Relaxed structures from a DFT study of the 180° domain wall on (010) in polar orthorhombic (Pca21) Hf0.625Zr0.375O2

They can include metastable forms and reference structures, such as a clean host or a free molecule. Learned potentials proposed many of the starting structures, and made any amorphous part.

The alloy with the wall at one place (35 Hf, 112 O and 21 Zr atoms), relaxed in r2SCAN+rVV10:
168
Lattice="5.0583 5.2454 0.0009 -5.0583 5.2454 -0.0009 0.0065 0.0002 35.1734" pbc="T T T"
O -1.227 1.363 0.221
O -3.747 6.487 0.218
O 1.305 6.499 0.23
O -1.222 6.62 0.233
Hf 2.611 5.067 1.149
Zr 0.071 2.798 1.154
Hf -2.453 5.063 1.151
Hf 0.083 8.052 1.155
O -3.096 3.292 2.115
O 1.958 3.304 2.111
O -0.583 4.586 2.108
O -0.572 9.823 2.119
O -0.56 1.954 2.896
O -3.096 5.915 2.88
O 1.988 5.919 2.887
O -0.547 7.206 2.884
Hf 0.104 0.173 3.847
Zr 0.103 5.417 3.846
Zr -2.427 7.703 3.843
Hf 2.63 7.691 3.85
O -1.164 3.841 4.808
O -3.695 4.006 4.798
O 1.369 4.016 4.825
O -1.156 9.112 4.816
O -1.162 1.228 5.223
O -1.157 6.485 5.225
O -3.702 6.637 5.216
O 1.376 6.642 5.23
Hf 0.097 2.79 6.181
Zr -2.435 5.076 6.187
Hf 2.638 5.077 6.184
Hf 0.106 8.042 6.182
O -3.121 3.302 7.171
O 1.932 3.312 7.163
O -0.583 4.546 7.161
O -0.588 9.797 7.175
O -0.58 1.932 7.894
O -3.123 5.927 7.899
O 1.967 5.931 7.896
O -0.58 7.176 7.881
Hf 0.103 0.171 8.881
Zr 0.109 5.407 8.87
Zr -2.427 7.709 8.872
Hf 2.64 7.693 8.879
O -3.683 4.017 9.835
O -1.154 9.108 9.849
O -1.154 3.832 9.851
O 1.375 4.024 9.866
O -1.153 6.47 10.243
O -3.696 6.644 10.249
O 1.387 6.642 10.248
O -1.155 1.224 10.253
Hf 0.106 2.793 11.222
Zr -2.425 5.077 11.222
Hf 2.639 5.08 11.223
Zr 0.105 8.031 11.222
O -3.105 3.307 12.208
O 1.95 3.305 12.195
O -0.568 4.551 12.207
O -0.592 9.802 12.217
O -0.585 1.931 12.928
O -3.128 5.926 12.938
O 1.942 5.932 12.931
O -0.587 7.166 12.933
Hf 0.101 0.171 13.916
Hf 0.102 5.418 13.917
Zr -2.434 7.703 13.916
Hf 2.635 7.695 13.912
O -1.164 3.853 14.869
O -3.689 4.014 14.871
O 1.357 4.016 14.877
O -1.153 9.101 14.88
O -1.157 1.24 15.28
O -1.157 6.473 15.297
O -3.695 6.627 15.3
O 1.366 6.643 15.277
Hf 0.097 2.794 16.245
Hf -2.424 5.066 16.245
Hf 0.114 8.046 16.245
Zr 2.633 5.08 16.253
O -3.08 3.285 17.204
O 1.951 3.291 17.209
O -0.562 4.568 17.203
O -0.551 9.808 17.22
O -0.569 1.947 17.973
O -3.094 5.901 17.976
O 1.97 5.916 17.992
O -0.56 7.199 17.971
Hf 0.088 0.177 18.944
Zr 0.08 5.423 18.939
Zr -2.446 7.693 18.934
Hf 2.616 7.689 18.949
O 1.322 3.882 19.891
O -1.221 3.984 19.87
O 3.851 3.999 19.889
O 1.309 9.113 19.867
O -1.191 1.246 20.314
O -1.178 6.506 20.334
O -3.72 6.609 20.311
O 1.351 6.623 20.338
Zr 0.048 2.798 21.267
Zr -2.48 5.069 21.265
Hf 2.573 5.068 21.258
Hf 0.044 8.048 21.256
O -1.838 3.292 22.232
O -4.37 4.575 22.213
O 0.696 4.589 22.227
O -1.833 8.542 22.228
O 0.708 1.955 22.995
O -1.839 5.92 23.004
O 3.212 5.927 22.987
O 0.681 7.204 22.998
Zr 0.03 0.169 23.953
Hf 0.026 5.424 23.955
Hf -2.497 7.698 23.959
Hf 2.549 7.688 23.956
O 1.293 3.859 24.907
O -1.236 4.011 24.909
O 3.818 4.006 24.917
O 1.298 9.096 24.918
O -1.242 1.394 25.331
O -3.761 6.486 25.334
O 1.292 6.476 25.325
O -1.234 6.636 25.333
Hf 0.023 2.797 26.279
Hf -2.499 5.07 26.282
Hf 2.555 5.075 26.282
Hf 0.03 8.039 26.283
O -1.81 3.317 27.271
O -4.339 4.56 27.253
O 0.722 4.556 27.257
O -1.8 8.566 27.266
O 0.693 1.943 27.989
O -1.831 5.934 27.99
O 3.212 5.936 27.996
O 0.708 7.191 27.991
Zr 0.019 0.165 28.97
Zr 0.022 5.411 28.975
Zr -2.507 7.704 28.974
Hf 2.546 7.701 28.98
O -1.257 4.011 29.942
O 1.278 9.084 29.949
O 1.278 3.854 29.951
O 3.812 4.014 29.961
O -1.257 1.398 30.344
O -3.782 6.472 30.349
O 1.276 6.489 30.356
O -1.246 6.641 30.361
Zr 0.017 2.787 31.328
Zr -2.511 5.075 31.328
Zr 2.546 5.08 31.331
Hf 0.014 8.041 31.323
O -1.862 3.287 32.292
O -4.395 4.568 32.288
O 0.666 4.577 32.293
O -1.848 8.53 32.294
O 0.708 1.945 33.062
O -1.828 5.914 33.069
O 3.237 5.919 33.063
O 0.702 7.192 33.053
Hf 0.047 0.176 34.02
Hf 0.043 5.429 34.023
Hf -2.481 7.687 34.023
Hf 2.568 7.686 34.021
O -1.194 3.877 34.939
O -3.719 3.989 34.947
O 1.346 4 34.939
O -1.186 9.12 34.95

The alloy with the wall at one place (35 Hf, 112 O and 21 Zr atoms), relaxed in r2SCAN+rVV10:
168
Lattice="5.0583 5.2454 -0.0011 -5.0583 5.2454 0.001 -0.0071 0 35.1736" pbc="T T T"
O -1.279 1.361 0.225
O -3.809 6.488 0.217
O 1.258 6.511 0.236
O -1.271 6.627 0.227
Zr 0.023 2.798 1.168
Zr -2.51 5.067 1.165
Hf 2.554 5.069 1.162
Hf 0.023 8.048 1.159
O -3.171 3.292 2.137
O 1.92 3.297 2.129
O -0.62 4.582 2.129
O -0.627 9.827 2.113
O -0.634 1.958 2.901
O -3.148 5.928 2.898
O 1.913 5.919 2.894
O -0.618 7.2 2.893
Zr 0.036 0.168 3.857
Hf 0.047 5.424 3.854
Hf -2.482 7.694 3.86
Hf 2.568 7.693 3.858
O -1.225 3.859 4.805
O -3.749 4.005 4.822
O 1.304 4.012 4.808
O -1.229 9.095 4.822
O 1.309 1.396 5.236
O -1.222 6.477 5.225
O 3.828 6.484 5.236
O 1.304 6.634 5.229
Hf 0.038 2.797 6.178
Hf -2.484 5.072 6.182
Hf 2.566 5.072 6.184
Hf 0.046 8.039 6.186
O -3.179 3.317 7.175
O 1.868 3.322 7.166
O -0.648 4.561 7.154
O -0.657 9.799 7.159
O -0.637 1.946 7.891
O -3.155 5.932 7.89
O 1.909 5.939 7.894
O -0.629 7.185 7.889
Zr 0.049 0.163 8.871
Zr 0.048 5.413 8.875
Zr -2.482 7.707 8.878
Hf 2.581 7.698 8.878
O -1.214 3.848 9.843
O -3.737 4.004 9.849
O 1.321 4.021 9.856
O -1.203 9.09 9.859
O 3.845 6.478 10.244
O 1.32 1.389 10.252
O -1.202 6.481 10.262
O 1.32 6.65 10.253
Zr 0.05 2.79 11.23
Zr -2.478 5.076 11.228
Zr 2.582 5.078 11.234
Hf 0.058 8.038 11.223
O -3.141 3.283 12.194
O 1.932 3.286 12.195
O -0.601 4.573 12.194
O -0.589 9.817 12.186
O -0.64 1.944 12.962
O -3.164 5.917 12.965
O 1.894 5.915 12.968
O -0.631 7.192 12.954
Hf 0.025 0.176 13.92
Hf 0.022 5.429 13.925
Hf -2.498 7.686 13.924
Hf 2.55 7.688 13.923
O 1.255 3.879 14.841
O -1.286 4 14.843
O 3.783 3.991 14.845
O 1.249 9.118 14.85
O 1.283 1.364 15.297
O -1.248 6.498 15.307
O 3.802 6.488 15.291
O 1.278 6.619 15.307
Zr -0.022 2.798 16.23
Hf -2.558 5.064 16.229
Hf 2.509 5.067 16.223
Hf -0.021 8.052 16.23
O -1.916 3.3 17.194
O 3.161 3.295 17.181
O 0.641 4.582 17.187
O 0.621 9.829 17.188
O 0.6 1.954 17.97
O -1.925 5.915 17.959
O 3.141 5.919 17.957
O 0.615 7.207 17.962
Hf -0.053 0.175 18.923
Zr -0.045 5.416 18.921
Zr -2.571 7.701 18.923
Hf 2.477 7.693 18.922
O 1.218 3.856 19.9
O -1.316 3.997 19.885
O 3.751 4.025 19.89
O 1.21 9.098 19.874
O -1.315 1.39 20.297
O -3.854 6.476 20.297
O 1.223 6.483 20.305
O -1.307 6.643 20.303
Hf -0.051 2.787 21.257
Zr -2.579 5.076 21.263
Hf 2.486 5.078 21.26
Hf -0.042 8.045 21.259
O 3.176 3.31 22.233
O 0.654 4.547 22.242
O 0.627 9.796 22.245
O -1.877 3.305 22.253
O 0.625 1.927 22.964
O -1.897 5.929 22.975
O 3.161 5.929 22.972
O 0.643 7.182 22.964
Zr -0.046 5.406 23.949
Hf -0.057 0.173 23.956
Zr -2.581 7.709 23.95
Hf 2.477 7.694 23.954
O 1.209 3.844 24.945
O -1.32 4.004 24.927
O 3.737 4.037 24.928
O 1.209 9.096 24.908
O -1.321 1.397 25.329
O -3.862 6.472 25.326
O 1.221 6.468 25.324
O -1.32 6.644 25.322
Hf -0.057 2.789 26.299
Zr -2.579 5.081 26.298
Hf 2.474 5.076 26.302
Zr -0.045 8.035 26.299
O -1.89 3.3 27.285
O 3.155 3.312 27.272
O 0.635 4.553 27.287
O 0.635 9.8 27.288
O 0.635 1.922 28
O -1.871 5.929 28.011
O 3.167 5.929 28.009
O 0.646 7.175 28.014
Hf -0.048 0.177 28.991
Hf -0.045 5.412 28.996
Zr -2.573 7.701 28.992
Hf 2.481 7.697 28.988
O 3.757 4.016 29.95
O 1.22 9.1 29.948
O 1.207 3.854 29.954
O -1.315 4.015 29.952
O -1.309 1.399 30.353
O -3.848 6.474 30.371
O 1.214 6.484 30.359
O -1.309 6.625 30.376
Hf -0.057 2.797 31.324
Hf -2.584 5.067 31.323
Zr 2.486 5.08 31.327
Hf -0.044 8.043 31.32
O -1.918 3.291 32.287
O 3.157 3.286 32.278
O 0.612 4.561 32.288
O 0.611 9.816 32.286
O 0.636 7.198 33.044
O 0.603 1.948 33.051
O -1.917 5.908 33.051
O 3.152 5.911 33.065
Hf -0.031 0.176 34.019
Zr -0.027 5.424 34.017
Zr -2.559 7.693 34.012
Hf 2.499 7.689 34.021
O -3.786 3.98 34.946
O -1.258 3.865 34.954
O 1.28 4.003 34.966
O -1.249 9.131 34.956

The alloy with the wall at one place (35 Hf, 112 O and 21 Zr atoms), relaxed in r2SCAN+rVV10:
168
Lattice="5.0583 5.2454 0 -5.0583 5.2454 0 -0.0143 -0.0002 35.1736" pbc="T T T"
O -1.284 1.362 0.226
O -3.813 6.488 0.216
O 1.254 6.511 0.236
O -1.276 6.628 0.227
Zr 0.019 2.799 1.168
Zr -2.514 5.068 1.165
Hf 2.55 5.069 1.162
Hf 0.018 8.049 1.158
O -3.173 3.292 2.133
O 1.918 3.295 2.126
O -0.622 4.585 2.126
O -0.629 9.829 2.111
O -0.639 1.961 2.903
O -3.153 5.928 2.899
O 1.909 5.918 2.897
O -0.623 7.202 2.894
Zr 0.026 0.17 3.857
Hf 0.038 5.426 3.855
Hf -2.491 7.693 3.86
Hf 2.559 7.692 3.859
O -1.235 3.865 4.798
O -3.759 4.001 4.814
O 1.294 4.008 4.801
O -1.239 9.101 4.813
O 1.3 1.389 5.239
O -1.231 6.485 5.228
O 3.818 6.492 5.242
O 1.295 6.628 5.232
Hf 0.03 2.801 6.174
Hf -2.491 5.069 6.178
Hf 2.559 5.07 6.181
Hf 0.039 8.043 6.182
O -3.162 3.301 7.149
O 1.886 3.306 7.141
O -0.631 4.578 7.129
O -0.638 9.817 7.134
O -0.63 1.968 7.909
O -3.149 5.913 7.907
O 1.915 5.92 7.912
O -0.624 7.206 7.907
Zr 0.015 0.176 8.869
Zr 0.018 5.423 8.873
Zr -2.514 7.695 8.873
Hf 2.549 7.692 8.879
O 1.25 3.88 9.822
O -1.286 3.987 9.808
O 3.786 3.988 9.828
O 1.25 9.111 9.82
O 3.802 6.504 10.249
O 1.279 1.367 10.257
O -1.241 6.505 10.269
O 1.28 6.627 10.258
Zr -0.016 2.796 11.208
Zr -2.545 5.069 11.205
Zr 2.513 5.072 11.208
Hf -0.018 8.045 11.198
O -1.905 3.287 12.173
O 0.621 4.579 12.173
O -1.895 8.526 12.172
O 0.618 9.815 12.169
O 0.641 1.943 12.939
O -1.896 5.917 12.945
O 3.17 5.922 12.937
O 0.634 7.19 12.931
Hf -0.035 0.17 13.897
Hf -0.038 5.423 13.902
Hf -2.561 7.692 13.9
Hf 2.486 7.693 13.897
O 1.236 3.864 14.845
O -1.305 4.014 14.851
O 3.763 4.01 14.851
O 1.229 9.099 14.855
O -1.302 1.385 15.262
O -3.821 6.469 15.264
O 1.232 6.479 15.272
O -1.295 6.638 15.276
Zr -0.032 2.788 16.227
Hf -2.566 5.069 16.227
Hf 2.501 5.077 16.221
Hf -0.031 8.043 16.227
O -1.886 3.319 17.216
O 3.189 3.316 17.201
O 0.673 4.561 17.208
O 0.648 9.809 17.207
O 0.636 1.936 17.945
O -1.888 5.933 17.932
O 3.177 5.937 17.934
O 0.651 7.189 17.935
Hf -0.044 0.171 18.919
Zr -0.037 5.411 18.916
Zr -2.564 7.706 18.917
Hf 2.485 7.697 18.921
O 1.222 3.848 19.905
O -1.311 4.004 19.889
O 3.755 4.033 19.894
O 1.215 9.09 19.879
O -1.312 1.395 20.29
O -3.85 6.47 20.289
O 1.227 6.477 20.297
O -1.304 6.648 20.295
Hf -0.048 2.786 21.257
Zr -2.576 5.077 21.264
Hf 2.489 5.078 21.26
Hf -0.039 8.043 21.259
O 3.182 3.311 22.235
O 0.661 4.545 22.244
O 0.633 9.794 22.247
O -1.871 3.306 22.255
O 0.633 1.924 22.961
O -1.888 5.931 22.971
O 3.168 5.932 22.97
O 0.651 7.179 22.961
Zr -0.042 5.405 23.949
Zr -2.578 7.709 23.949
Hf -0.054 0.172 23.956
Hf 2.48 7.694 23.955
O 1.211 3.843 24.946
O -1.318 4.005 24.927
O 3.739 4.038 24.928
O 1.211 9.095 24.909
O -1.319 1.397 25.327
O -3.86 6.471 25.324
O 1.223 6.468 25.324
O -1.318 6.644 25.321
Hf -0.056 2.789 26.299
Zr -2.578 5.082 26.298
Hf 2.476 5.075 26.301
Zr -0.043 8.035 26.299
O -1.889 3.3 27.284
O 3.156 3.311 27.272
O 0.635 4.554 27.286
O 0.635 9.8 27.288
O 0.635 1.922 28
O -1.871 5.929 28.01
O 3.167 5.929 28.009
O 0.646 7.175 28.014
Hf -0.048 0.177 28.99
Hf -0.046 5.412 28.996
Zr -2.574 7.702 28.991
Hf 2.481 7.697 28.989
O 3.756 4.016 29.949
O 1.218 9.1 29.948
O 1.206 3.854 29.953
O -1.317 4.015 29.951
O -1.311 1.399 30.353
O -3.849 6.475 30.37
O 1.212 6.485 30.359
O -1.31 6.625 30.376
Hf -0.059 2.797 31.323
Hf -2.587 5.067 31.322
Zr 2.484 5.08 31.326
Hf -0.046 8.044 31.319
O -1.921 3.291 32.286
O 3.153 3.286 32.277
O 0.61 4.562 32.287
O 0.607 9.816 32.285
O 0.632 7.198 33.044
O 0.599 1.948 33.051
O -1.921 5.908 33.051
O 3.148 5.911 33.066
Hf -0.035 0.176 34.018
Zr -0.031 5.425 34.017
Zr -2.563 7.693 34.011
Hf 2.495 7.689 34.022
O -3.798 3.981 34.944
O -1.27 3.865 34.953
O 1.268 4.003 34.965
O -1.261 9.131 34.953

The alloy with the wall at one place (35 Hf, 112 O and 21 Zr atoms), relaxed in r2SCAN+rVV10:
168
Lattice="5.0583 5.2454 0 -5.0583 5.2454 0 -0.0143 -0.0002 35.1736" pbc="T T T"
O -1.227 1.361 0.219
O -3.756 6.488 0.21
O 1.311 6.511 0.23
O -1.218 6.627 0.221
Zr 0.076 2.798 1.162
Zr -2.457 5.068 1.159
Hf 2.607 5.069 1.156
Hf 0.076 8.048 1.152
O -3.118 3.293 2.131
O 1.973 3.297 2.123
O -0.567 4.583 2.123
O -0.574 9.828 2.108
O -0.581 1.959 2.896
O -3.095 5.929 2.892
O 1.966 5.919 2.89
O -0.565 7.201 2.887
Hf 0.099 5.425 3.849
Zr 0.088 0.168 3.851
Hf -2.43 7.694 3.853
Hf 2.62 7.694 3.853
O -1.173 3.86 4.8
O -3.696 4.006 4.817
O 1.357 4.013 4.803
O -1.177 9.096 4.816
O -1.178 1.239 5.232
O -1.169 6.477 5.219
O -3.697 6.642 5.23
O 1.356 6.636 5.224
Hf 0.089 2.797 6.174
Hf -2.433 5.074 6.178
Hf 2.617 5.074 6.179
Hf 0.098 8.039 6.181
O -3.131 3.32 7.173
O 1.916 3.324 7.163
O -0.6 4.56 7.151
O -0.609 9.799 7.158
O -0.587 1.946 7.885
O -3.104 5.934 7.884
O 1.959 5.941 7.889
O -0.579 7.185 7.883
Zr 0.103 0.162 8.866
Zr 0.102 5.412 8.87
Zr -2.428 7.709 8.871
Hf 2.635 7.7 8.874
O -1.161 3.843 9.845
O -3.684 4.011 9.853
O 1.374 4.027 9.858
O -1.15 9.086 9.861
O -1.16 1.226 10.236
O -3.684 6.643 10.244
O 1.374 6.658 10.246
O -1.148 6.475 10.254
Zr 0.099 2.786 11.23
Zr -2.429 5.082 11.228
Zr 2.632 5.083 11.232
Hf 0.106 8.034 11.223
O -3.12 3.302 12.215
O 1.952 3.306 12.216
O -0.579 4.556 12.215
O -0.568 9.798 12.21
O -0.614 1.923 12.937
O -3.137 5.938 12.94
O 1.922 5.936 12.944
O -0.602 7.174 12.932
Hf 0.092 0.168 13.919
Hf 0.089 5.421 13.923
Hf -2.432 7.696 13.921
Hf 2.615 7.694 13.92
O -1.181 3.86 14.866
O -3.705 4.012 14.877
O 1.359 4.017 14.87
O -1.172 9.099 14.879
O -1.18 1.226 15.284
O -1.173 6.482 15.296
O -3.699 6.629 15.286
O 1.354 6.634 15.297
Zr 0.084 2.79 16.248
Hf -2.44 5.071 16.245
Hf 2.624 5.071 16.245
Hf 0.098 8.048 16.25
O -3.094 3.295 17.208
O 1.959 3.306 17.208
O -0.582 4.582 17.204
O -0.57 9.822 17.21
O -0.581 1.957 17.991
O -3.117 5.912 17.971
O 1.966 5.918 17.979
O -0.568 7.206 17.976
Hf 0.07 0.18 18.944
Zr 0.072 5.423 18.939
Zr -2.46 7.695 18.939
Hf 2.598 7.687 18.945
O 1.305 3.877 19.891
O -1.231 3.979 19.875
O 3.836 4.006 19.882
O 1.293 9.115 19.864
O -1.201 1.254 20.327
O -1.194 6.503 20.33
O -3.741 6.615 20.317
O 1.338 6.621 20.333
Hf 0.025 2.797 21.254
Zr -2.502 5.065 21.262
Hf 2.561 5.07 21.255
Hf 0.031 8.051 21.254
O -1.839 3.285 22.229
O -4.392 4.569 22.222
O 0.69 4.566 22.218
O -1.845 8.535 22.209
O 0.656 1.943 22.981
O -1.867 5.911 22.994
O 3.191 5.912 22.992
O 0.672 7.199 22.984
Zr 0.011 5.41 23.948
Zr -2.526 7.705 23.947
Hf -0.002 0.176 23.953
Hf 2.531 7.689 23.953
O 1.267 3.851 24.935
O -1.262 3.996 24.916
O 3.796 4.029 24.918
O 1.266 9.103 24.899
O -1.263 1.391 25.329
O -3.804 6.476 25.325
O 1.28 6.474 25.326
O -1.261 6.638 25.323
Hf 0 2.79 26.292
Zr -2.521 5.08 26.291
Hf 2.533 5.074 26.295
Zr 0.013 8.037 26.292
O -1.837 3.299 27.276
O -4.371 4.556 27.28
O 0.688 4.555 27.278
O -1.85 8.555 27.264
O 0.686 1.924 27.996
O -1.821 5.926 28.007
O 3.218 5.927 28.006
O 0.696 7.177 28.011
Hf 0.006 0.177 28.984
Hf 0.009 5.412 28.989
Zr -2.519 7.701 28.985
Hf 2.535 7.696 28.983
O 1.261 3.855 29.946
O -1.261 4.013 29.945
O 3.811 4.015 29.942
O 1.274 9.101 29.942
O -1.255 1.399 30.348
O -3.793 6.475 30.364
O 1.268 6.485 30.354
O -1.255 6.624 30.37
Hf -0.003 2.797 31.317
Hf -2.531 5.067 31.316
Zr 2.54 5.08 31.32
Hf 0.01 8.043 31.313
O -1.865 3.291 32.28
O -4.395 4.57 32.279
O 0.666 4.561 32.281
O -1.849 8.531 32.271
O 0.655 1.948 33.045
O -1.865 5.908 33.045
O 0.688 7.198 33.038
O 3.204 5.91 33.06
Hf 0.022 0.176 34.012
Zr 0.026 5.424 34.01
Zr -2.506 7.693 34.005
Hf 2.552 7.689 34.016
O -1.212 3.865 34.947
O -3.741 3.98 34.939
O -1.204 9.131 34.948
O 1.326 4.003 34.959

The alloy with the wall at one place (35 Hf, 112 O and 21 Zr atoms), relaxed in r2SCAN+rVV10:
168
Lattice="5.0583 5.2454 0 -5.0583 5.2454 0 -0.0143 -0.0002 35.1736" pbc="T T T"
O -1.224 1.36 0.221
O -3.753 6.488 0.212
O 1.314 6.51 0.232
O -1.216 6.626 0.223
Zr 0.079 2.797 1.163
Zr -2.454 5.067 1.16
Hf 2.61 5.069 1.157
Hf 0.079 8.048 1.154
O -3.115 3.293 2.132
O 1.976 3.296 2.124
O -0.564 4.582 2.124
O -0.571 9.827 2.109
O -0.579 1.959 2.897
O -3.093 5.928 2.894
O 1.969 5.918 2.892
O -0.562 7.2 2.888
Zr 0.09 0.168 3.852
Hf 0.102 5.424 3.85
Hf -2.427 7.694 3.855
Hf 2.623 7.693 3.855
O -1.17 3.859 4.801
O -3.694 4.006 4.818
O 1.359 4.012 4.804
O -1.174 9.095 4.818
O -1.177 1.238 5.233
O -1.167 6.477 5.221
O -3.695 6.642 5.231
O 1.358 6.635 5.225
Hf 0.091 2.796 6.175
Hf -2.431 5.073 6.179
Hf 2.619 5.074 6.181
Hf 0.1 8.039 6.182
O -3.129 3.32 7.174
O 1.918 3.324 7.164
O -0.598 4.56 7.152
O -0.607 9.798 7.159
O -0.585 1.946 7.886
O -3.103 5.933 7.885
O 1.96 5.94 7.89
O -0.578 7.185 7.884
Zr 0.104 0.162 8.867
Zr 0.103 5.412 8.871
Zr -2.427 7.709 8.872
Hf 2.636 7.7 8.875
O -1.16 3.842 9.847
O -3.683 4.011 9.854
O 1.375 4.027 9.86
O -1.149 9.085 9.863
O -1.159 1.224 10.237
O -3.684 6.643 10.245
O 1.374 6.658 10.247
O -1.148 6.474 10.255
Zr 0.1 2.785 11.231
Zr -2.428 5.082 11.229
Zr 2.632 5.083 11.234
Hf 0.106 8.034 11.225
O -3.123 3.304 12.219
O 1.949 3.307 12.219
O -0.583 4.554 12.218
O -0.572 9.796 12.214
O -0.616 1.921 12.936
O -3.138 5.938 12.938
O 1.92 5.936 12.943
O -0.603 7.172 12.931
Hf 0.093 0.166 13.919
Hf 0.09 5.419 13.924
Hf -2.431 7.696 13.921
Hf 2.616 7.695 13.921
O -1.18 3.855 14.873
O -3.704 4.016 14.885
O 1.36 4.021 14.877
O -1.171 9.093 14.886
O -1.18 1.218 15.282
O -1.173 6.474 15.293
O -3.699 6.635 15.282
O 1.354 6.641 15.294
Hf 2.62 5.074 16.25
Zr 0.081 2.786 16.252
Hf -2.442 5.074 16.251
Hf 0.095 8.043 16.255
O -3.122 3.311 17.234
O 1.93 3.322 17.232
O -0.611 4.566 17.228
O -0.599 9.804 17.237
O -0.6 1.936 17.973
O -3.138 5.932 17.954
O 1.948 5.935 17.962
O -0.588 7.187 17.958
Hf 0.087 0.171 18.945
Zr 0.088 5.413 18.943
Zr -2.442 7.706 18.942
Hf 2.615 7.693 18.947
O -1.177 3.838 19.906
O -3.708 4.008 19.896
O 1.356 4.018 19.923
O -1.169 9.109 19.915
O -1.173 1.23 20.321
O -1.168 6.486 20.323
O -3.713 6.634 20.315
O 1.364 6.638 20.328
Hf 0.088 2.792 21.278
Zr -2.445 5.072 21.284
Hf 2.629 5.074 21.282
Hf 0.098 8.044 21.279
O -3.104 3.285 22.246
O 1.947 3.295 22.241
O -0.567 4.563 22.236
O -0.572 9.814 22.25
O -0.581 1.95 23.011
O -3.12 5.906 23.02
O 1.967 5.913 23.013
O -0.577 7.194 23
Hf 0.066 0.181 23.982
Zr 0.072 5.418 23.968
Zr -2.463 7.698 23.975
Hf 2.604 7.684 23.978
O 1.303 3.877 24.932
O -1.228 3.974 24.909
O 3.829 4.01 24.915
O 1.298 9.119 24.896
O -1.2 1.255 25.364
O -1.199 6.494 25.352
O -3.742 6.618 25.358
O 1.342 6.613 25.36
Hf 0.026 2.801 26.296
Zr -2.497 5.066 26.295
Hf 2.555 5.07 26.295
Zr 0.035 8.045 26.296
O -1.864 8.536 27.246
O -1.849 3.279 27.259
O -4.382 4.575 27.264
O 0.675 4.574 27.263
O 0.663 1.941 28.023
O -1.843 5.91 28.031
O 3.196 5.91 28.033
O 0.674 7.193 28.036
Hf 0.008 0.18 28.989
Hf 0.011 5.415 28.995
Zr -2.516 7.697 28.989
Hf 2.538 7.692 28.988
O 1.266 3.861 29.944
O -1.256 4.006 29.942
O 3.816 4.007 29.94
O 1.279 9.107 29.939
O -1.25 1.393 30.356
O -3.788 6.479 30.372
O 1.274 6.489 30.361
O -1.249 6.619 30.378
Hf 0.003 2.797 31.318
Hf -2.525 5.065 31.317
Zr 2.545 5.078 31.321
Hf 0.015 8.044 31.314
O -1.863 3.289 32.28
O -4.393 4.571 32.279
O 0.668 4.561 32.28
O -1.847 8.529 32.271
O 0.656 1.949 33.049
O -1.865 5.905 33.049
O 0.688 7.199 33.041
O 3.204 5.908 33.063
Hf 0.025 0.175 34.014
Zr 0.028 5.423 34.012
Zr -2.503 7.692 34.006
Hf 2.554 7.688 34.017
O -1.21 3.864 34.949
O -3.738 3.98 34.94
O -1.201 9.129 34.949
O 1.329 4.003 34.96
